Relaxed structures: I-4 Cu2ZnSnSe4(100) on Fm-3m Na2O(110)

1 cell of Cu2ZnSnSe4(100) on 3 of Na2O(110), with [010] along [001]; the film is strained by +2.2% and −3.8% in the plane and +1.2% along its normal. The learned potential PET-MAD placed the film on the substrate, for up to three pairs of terminations. DFT then relaxed up to 6 Å on each side of the interface, with the rest of the substrate held and the rest of the film rigid, and the same atoms of each slab alone.

The interface (16 Cu, 60 Na, 30 O, 32 Se, 8 Sn and 8 Zn atoms), relaxed in r2SCAN+rVV10:
154
Lattice="0 5.461 0 -11.5845 0 0 0 0 56" pbc="T T F"
Na -11.582 1.464 6.967
Na -7.72 1.464 6.967
Na -3.859 1.464 6.967
Na -11.583 3.99 6.97
Na -7.721 3.99 6.97
Na -3.86 3.99 6.97
O -9.652 2.729 7.122
O -5.79 2.729 7.122
O -1.929 2.729 7.122
Na -9.653 1.36 8.943
Na -5.791 1.36 8.943
Na -1.93 1.36 8.943
Na -9.654 4.098 8.941
Na -5.792 4.098 8.941
Na -1.931 4.098 8.941
O -7.723 5.46 8.858
O -3.861 5.46 8.858
O 0 5.46 8.858
Na -7.723 1.367 10.852
Na -3.861 1.367 10.852
Na 0 1.367 10.852
O -9.652 2.73 10.87
O -5.791 2.73 10.87
O -1.929 2.73 10.87
Na -7.723 4.093 10.853
Na -3.862 4.093 10.853
Na 0 4.093 10.853
O -7.723 0 12.772
O -3.861 0 12.772
O 0 0 12.772
Na -9.654 1.365 12.772
Na -5.792 1.365 12.772
Na -1.931 1.365 12.772
Na -9.654 4.096 12.772
Na -5.792 4.096 12.772
Na -1.931 4.096 12.772
Na -7.723 1.365 14.703
Na -3.861 1.365 14.703
Na 0 1.365 14.703
O -9.654 2.731 14.703
O -5.792 2.731 14.703
O -1.931 2.731 14.703
Na -7.723 4.096 14.703
Na -3.861 4.096 14.703
Na 0 4.096 14.703
O -7.723 0 16.634
O -3.861 0 16.634
O 0 0 16.634
Na -9.654 1.365 16.634
Na -5.792 1.365 16.634
Na -1.931 1.365 16.634
Na -9.654 4.096 16.634
Na -5.792 4.096 16.634
Na -1.931 4.096 16.634
Na -7.723 1.365 18.565
Na -3.861 1.365 18.565
Na 0 1.365 18.565
O -9.654 2.731 18.565
O -5.792 2.731 18.565
O -1.931 2.731 18.565
Na -7.723 4.096 18.565
Na -3.861 4.096 18.565
Na 0 4.096 18.565
O -3.863 0.008 20.421
Na -1.909 4.103 20.448
Na -9.659 1.356 20.529
Na -5.801 1.364 20.489
Na -1.917 1.355 20.482
Na -9.663 4.087 20.539
Na -5.812 4.11 20.533
O -11.562 5.46 20.468
O -7.751 0.001 20.56
Na -3.868 1.435 22.319
Na -3.734 4.117 22.324
Na -0.013 1.379 22.415
O -1.898 2.735 22.372
O -5.829 2.752 22.428
Na -0.079 4.121 22.414
Na -7.684 1.414 22.452
Na -7.802 4.064 22.543
O -9.672 2.694 22.625
O -3.802 0.058 24.04
O -0.06 0.014 24.23
Na -5.518 4.146 24.225
O -7.526 0.093 24.33
Na -1.974 1.367 24.274
Na -9.691 1.105 24.445
Na -5.579 1.342 24.469
Na -2.037 4.278 24.618
Na -10.259 3.839 24.714
Se -7.786 4.725 25.973
Se -4.056 2.817 26.203
Sn -2.855 0.8 27.404
Zn -5.74 3.935 27.505
Cu -8.453 0.824 27.579
Cu -0.903 4.606 27.994
Se -10.506 0.157 28.677
Se -7.498 2.637 28.685
Se -4.766 0.031 29.018
Se -1.817 2.727 28.971
Sn -9.036 4.101 30.244
Zn -0.345 1.424 30.306
Cu -6.168 1.457 30.307
Cu -3.249 4.131 30.258
Se -4.736 2.825 31.637
Se -1.722 5.36 31.668
Se -7.514 0.117 31.76
Se -10.527 2.688 31.803
Cu -9.024 1.377 33.142
Sn -3.229 1.379 33.142
Zn -6.136 4.107 33.151
Cu -0.323 4.107 33.151
Se -10.53 0.077 34.488
Se -7.517 2.628 34.534
Se -1.722 2.847 34.633
Se -4.734 5.419 34.676
Cu -6.116 1.377 36.023
Zn -0.344 1.376 36.024
Sn -9.021 4.11 36.015
Cu -3.232 4.108 36.015
Se -4.738 2.808 37.361
Se -1.725 5.359 37.407
Se -7.514 0.117 37.506
Se -10.527 2.688 37.549
Cu -9.024 1.377 38.888
Sn -3.229 1.379 38.888
Zn -6.136 4.107 38.897
Cu -0.323 4.107 38.896
Se -10.53 0.077 40.234
Se -7.517 2.628 40.28
Se -1.722 2.847 40.379
Se -4.734 5.419 40.422
Cu -6.116 1.377 41.769
Zn -0.344 1.376 41.77
Sn -9.021 4.11 41.761
Cu -3.232 4.108 41.76
Se -4.738 2.808 43.107
Se -1.725 5.359 43.153
Se -7.514 0.117 43.252
Se -10.527 2.688 43.295
Cu -9.003 1.405 44.613
Sn -3.23 1.367 44.601
Zn -6.196 4.032 44.68
Cu -0.319 4.102 44.679
Se -10.467 0.093 45.941
Se -1.726 2.763 46.089
Se -7.779 2.854 46.101
Se -4.583 5.278 46.222
Cu -6.185 1.357 46.578
Cu -2.569 4.578 47.33
Zn -0.275 1.341 47.481
Sn -8.886 4.686 47.854
Se -11.048 3.272 48.913
Se -1.119 5.046 49.056

The strained slab of I-4 Cu2ZnSnSe4(100) alone (16 Cu, 32 Se, 8 Sn and 8 Zn atoms), relaxed in r2SCAN+rVV10:
64
Lattice="0 5.461 0 -11.5845 0 0 0 0 38.4" pbc="T T F"
Se -6.903 0.44 7.642
Se -5.224 2.226 7.724
Sn -3.087 0.795 8.826
Zn -6.041 4.112 9.171
Cu -8.369 0.923 9.323
Cu -0.405 4.14 10.049
Se -10.378 0.219 10.392
Se -1.988 2.643 10.555
Se -7.505 2.712 10.572
Se -4.677 5.364 10.722
Cu -6.101 1.361 11.978
Zn -0.399 1.466 11.962
Sn -9.039 4.122 12.036
Cu -3.211 4.074 12.065
Se -4.755 2.779 13.369
Se -1.698 5.37 13.383
Se -7.525 0.112 13.494
Se -10.537 2.684 13.537
Cu -9.035 1.373 14.875
Sn -3.24 1.374 14.876
Zn -6.146 4.102 14.885
Cu -0.334 4.102 14.884
Se -10.541 0.072 16.222
Se -7.528 2.623 16.267
Se -1.733 2.842 16.366
Se -4.745 5.414 16.41
Sn -9.032 4.105 17.748
Cu -3.243 4.103 17.748
Cu -6.126 1.372 17.757
Zn -0.354 1.371 17.757
Se -4.748 2.803 19.095
Se -1.736 5.354 19.14
Se -7.525 0.112 19.239
Se -10.537 2.684 19.283
Cu -9.035 1.373 20.621
Sn -3.24 1.374 20.621
Zn -6.146 4.102 20.63
Cu -0.334 4.102 20.63
Se -10.541 0.072 21.967
Se -7.528 2.623 22.013
Se -1.733 2.842 22.112
Se -4.745 5.414 22.155
Cu -6.126 1.372 23.503
Zn -0.354 1.371 23.503
Sn -9.032 4.105 23.494
Cu -3.243 4.103 23.494
Se -4.748 2.803 24.84
Se -1.736 5.354 24.886
Se -7.525 0.112 24.985
Se -10.537 2.684 25.028
Cu -9.014 1.4 26.346
Sn -3.241 1.362 26.335
Zn -6.207 4.027 26.413
Cu -0.329 4.098 26.413
Se -10.478 0.088 27.675
Se -7.79 2.849 27.835
Se -1.737 2.758 27.822
Se -4.594 5.274 27.955
Cu -6.196 1.353 28.311
Cu -2.58 4.573 29.063
Zn -0.286 1.337 29.214
Sn -8.897 4.681 29.588
Se -11.059 3.267 30.646
Se -1.13 5.042 30.789

The interface (16 Cu, 60 Na, 30 O, 32 Se, 8 Sn and 8 Zn atoms), relaxed in r2SCAN+rVV10:
154
Lattice="0 5.461 0 -11.5845 0 0 0 0 56" pbc="T T F"
Na -11.582 1.464 6.592
Na -7.72 1.464 6.592
Na -3.859 1.464 6.592
Na -11.583 3.99 6.595
Na -7.721 3.99 6.595
Na -3.86 3.99 6.595
O -9.652 2.729 6.747
O -5.79 2.729 6.747
O -1.929 2.729 6.747
O -7.723 5.46 8.483
O -3.861 5.46 8.483
O 0 5.46 8.483
Na -9.653 1.36 8.569
Na -5.791 1.36 8.569
Na -1.93 1.36 8.569
Na -9.654 4.098 8.567
Na -5.792 4.098 8.567
Na -1.931 4.098 8.567
Na -7.723 1.367 10.478
Na -3.861 1.367 10.478
Na 0 1.367 10.478
O -9.652 2.73 10.496
O -5.791 2.73 10.496
O -1.929 2.73 10.496
Na -7.723 4.093 10.479
Na -3.862 4.093 10.479
Na 0 4.093 10.479
O -7.723 0 12.398
O -3.861 0 12.398
O 0 0 12.398
Na -9.654 1.365 12.398
Na -5.792 1.365 12.398
Na -1.931 1.365 12.398
Na -9.654 4.096 12.398
Na -5.792 4.096 12.398
Na -1.931 4.096 12.398
Na -7.723 1.365 14.329
Na -3.861 1.365 14.329
Na 0 1.365 14.329
O -9.654 2.731 14.329
O -5.792 2.731 14.329
O -1.931 2.731 14.329
Na -7.723 4.096 14.329
Na -3.861 4.096 14.329
Na 0 4.096 14.329
O -7.723 0 16.26
O -3.861 0 16.26
O 0 0 16.26
Na -9.654 1.365 16.26
Na -5.792 1.365 16.26
Na -1.931 1.365 16.26
Na -9.654 4.096 16.26
Na -5.792 4.096 16.26
Na -1.931 4.096 16.26
Na -7.723 1.365 18.19
Na -3.861 1.365 18.19
Na 0 1.365 18.19
O -9.654 2.731 18.19
O -5.792 2.731 18.19
O -1.931 2.731 18.19
Na -7.723 4.096 18.19
Na -3.861 4.096 18.19
Na 0 4.096 18.19
O -3.859 0.003 20.048
Na -5.816 1.36 20.073
Na -1.915 1.371 20.142
Na -9.648 4.09 20.143
Na -5.793 4.103 20.111
Na -1.923 4.112 20.132
O -7.732 5.454 20.094
Na -9.659 1.353 20.178
O -11.579 5.455 20.176
Na -3.955 1.377 21.9
Na -7.631 1.339 22.029
O -5.798 2.742 22.04
Na -7.706 4.069 22.023
Na -3.858 4.1 21.981
O -1.936 2.765 22.117
Na -11.556 4.006 22.084
Na -0.045 1.359 22.157
O -9.63 2.687 22.184
O -3.936 0.065 23.683
O -7.643 5.421 23.846
Na -5.738 4.185 23.946
O -11.288 5.3 23.879
Na -9.412 1.258 24.022
Na -2.541 1.686 24.052
Na -5.779 1.288 24.152
Na -9.402 4.061 24.178
Na -2.082 4.38 24.168
Se -0.26 0.71 25.434
Se -4.048 3.08 26.158
Cu -0.576 5.046 27.428
Sn -2.362 1.602 27.616
Zn -4.821 4.42 27.875
Cu -8.613 2.076 28.517
Se -7.015 3.598 28.84
Se -10.284 0.634 28.858
Se -1.374 3.595 29.083
Se -4.292 0.768 29.241
Zn -11.495 2.192 30.417
Cu -5.827 2.221 30.413
Sn -8.612 4.895 30.463
Cu -2.821 4.854 30.526
Se -1.265 0.675 31.845
Se -4.326 3.52 31.814
Se -7.073 0.859 31.945
Se -10.085 3.431 31.988
Cu -8.583 2.12 33.327
Sn -2.788 2.122 33.327
Cu -11.467 4.849 33.335
Zn -5.695 4.849 33.336
Se -10.089 0.82 34.673
Se -7.076 3.37 34.719
Se -1.281 3.59 34.818
Se -4.293 0.7 34.861
Zn -11.487 2.119 36.209
Cu -5.675 2.119 36.208
Sn -8.58 4.852 36.2
Cu -2.791 4.85 36.199
Se -4.296 3.55 37.546
Se -1.284 0.64 37.592
Se -7.073 0.859 37.691
Se -10.085 3.431 37.734
Cu -8.583 2.12 39.072
Sn -2.788 2.122 39.073
Cu -11.467 4.849 39.081
Zn -5.695 4.849 39.082
Se -10.089 0.82 40.419
Se -7.076 3.37 40.464
Se -4.293 0.7 40.607
Se -1.281 3.59 40.564
Sn -8.58 4.852 41.946
Cu -2.791 4.85 41.945
Zn -11.487 2.119 41.955
Cu -5.675 2.119 41.954
Se -1.284 0.64 43.337
Se -4.296 3.55 43.292
Se -7.073 0.859 43.437
Se -10.085 3.431 43.48
Cu -8.61 2.095 44.818
Sn -2.808 2.092 44.812
Cu -11.52 4.807 44.849
Zn -5.703 4.844 44.848
Se -10.007 0.691 46.165
Se -7.183 3.451 46.184
Se -4.472 0.881 46.413
Se -1.19 3.402 46.351
Cu -2.838 4.858 46.737
Cu -6.362 1.869 47.648
Zn -10.829 2.378 47.559
Sn -8.482 4.899 47.955
Se -10.174 3.64 49.348
Se -6.9 0.609 49.435

The strained slab of I-4 Cu2ZnSnSe4(100) alone (16 Cu, 32 Se, 8 Sn and 8 Zn atoms), relaxed in r2SCAN+rVV10:
64
Lattice="0 5.461 0 -11.5845 0 0 0 0 38.4" pbc="T T F"
Se -1.088 0.904 7.419
Se -4.374 3.357 7.509
Sn -2.7 2.066 8.882
Cu -0.618 5.085 9.214
Zn -5.048 4.594 9.315
Cu -8.637 2.099 10.084
Se -10.282 0.619 10.404
Se -7.005 3.57 10.491
Se -4.215 0.833 10.682
Se -1.425 3.504 10.671
Zn -11.501 2.115 11.988
Cu -5.751 2.164 11.995
Sn -8.625 4.892 12.027
Cu -2.837 4.88 12.03
Se -1.292 0.643 13.41
Se -4.319 3.545 13.364
Se -7.086 0.854 13.499
Se -10.098 3.426 13.542
Cu -8.596 2.115 14.88
Sn -2.801 2.117 14.881
Cu -11.48 4.845 14.889
Zn -5.707 4.844 14.89
Se -10.102 0.815 16.227
Se -7.089 3.366 16.273
Se -4.306 0.696 16.415
Se -1.294 3.585 16.372
Zn -11.5 2.114 17.763
Cu -5.687 2.114 17.762
Sn -8.593 4.847 17.754
Cu -2.804 4.846 17.753
Se -1.297 0.635 19.146
Se -4.309 3.546 19.1
Se -7.086 0.854 19.245
Se -10.098 3.426 19.288
Cu -8.596 2.115 20.626
Sn -2.801 2.117 20.627
Cu -11.48 4.845 20.635
Zn -5.707 4.844 20.636
Se -10.102 0.815 21.973
Se -7.089 3.366 22.018
Se -1.294 3.585 22.118
Se -4.306 0.696 22.161
Zn -11.5 2.114 23.509
Cu -5.687 2.114 23.508
Sn -8.593 4.847 23.5
Cu -2.804 4.846 23.499
Se -4.309 3.546 24.846
Se -1.297 0.635 24.891
Se -7.086 0.854 24.99
Se -10.098 3.426 25.034
Cu -8.623 2.091 26.372
Sn -2.821 2.087 26.366
Cu -11.533 4.803 26.403
Zn -5.716 4.839 26.402
Se -10.02 0.686 27.719
Se -7.196 3.446 27.738
Se -1.202 3.397 27.905
Se -4.485 0.877 27.967
Cu -2.851 4.853 28.291
Zn -10.842 2.373 29.113
Cu -6.375 1.864 29.202
Sn -8.495 4.895 29.509
Se -10.187 3.635 30.902
Se -6.913 0.604 30.989
